Ca10SeSTe8 (C222)

Ca10SeSTe8 was built from Mg5STe4 (I-4m2; itself a constructed crystal) by replacing 50% of the S by Se in an ordered pattern, then replacing Mg by Ca.

PBEsol: plane-wave DFT (VASP), gave the structure
HSE06: hybrid DFT (VASP), at the PBEsol geometry
PET-OMat-S: machine-learned potential, relaxed for itself

Computing times, on virtual CPUs of a shared AMD EPYC server
Method | k-points | One run
PBEsol (VASP) | 3×3×3 | 4 min on 4 CPUs
HSE06 (VASP) | 2×2×2 | 8.5 min on 16 CPUs
PET-OMat-S | n/a | under 1 s on 1 CPU
One run is the wall time to compute the 20-atom cell from scratch, at fixed geometry with those k-points, plus any analysis of its bands, orbitals and charges, which differs between methods.

The cell's proportions changed by 56% as it relaxed. A machine-learned potential finds that this structure, once disturbed, distorts and gains at least 191 meV per atom. Spin-orbit coupling is left out of the properties listed below, though the crystal holds Te. The formation energy's elemental references include the S8 molecule.

{"space_group": "C222 (No. 21)", "abc_angstrom": [7.665, 24.24, 7.663], "angles": [90, 90, 90], "sites": [["Ca", "4k", 0.25, 0.75, 0.2396], ["Ca", "8l", 0.2554, 0.5246, 0.2437], ["Ca", "8l", 0.2536, 0.1449, 0.2584], ["Se", "2c", 0, 0.5, 0.5], ["S", "2a", 0, 0, 0], ["Te", "4h", 0, 0.296, 0.5], ["Te", "4g", 0, 0.1933, 0], ["Te", "4h", 0, 0.085, 0.5], ["Te", "4g", 0, 0.4132, 0]]}

Property | PBEsol | HSE06 | PET-OMat-S
Band gap (eV) | 2.29 | 3.22 | n/a
Formation energy (eV/atom) | −1.461 | n/a | −1.502
Volume per atom (Å³) | 35.59 | n/a | 39.35
Harmonic-mean electron mass (m_e) | 0.327 | n/a | n/a

In PBEsol the gap is nearly direct; the valence edge is mainly Te p; the conduction edge is mainly Ca d, Te s and Ca s.

At 0 K, PET-OMat-S finds it unstable, with imaginary vibration at the zone centre (down to 32i cm⁻¹).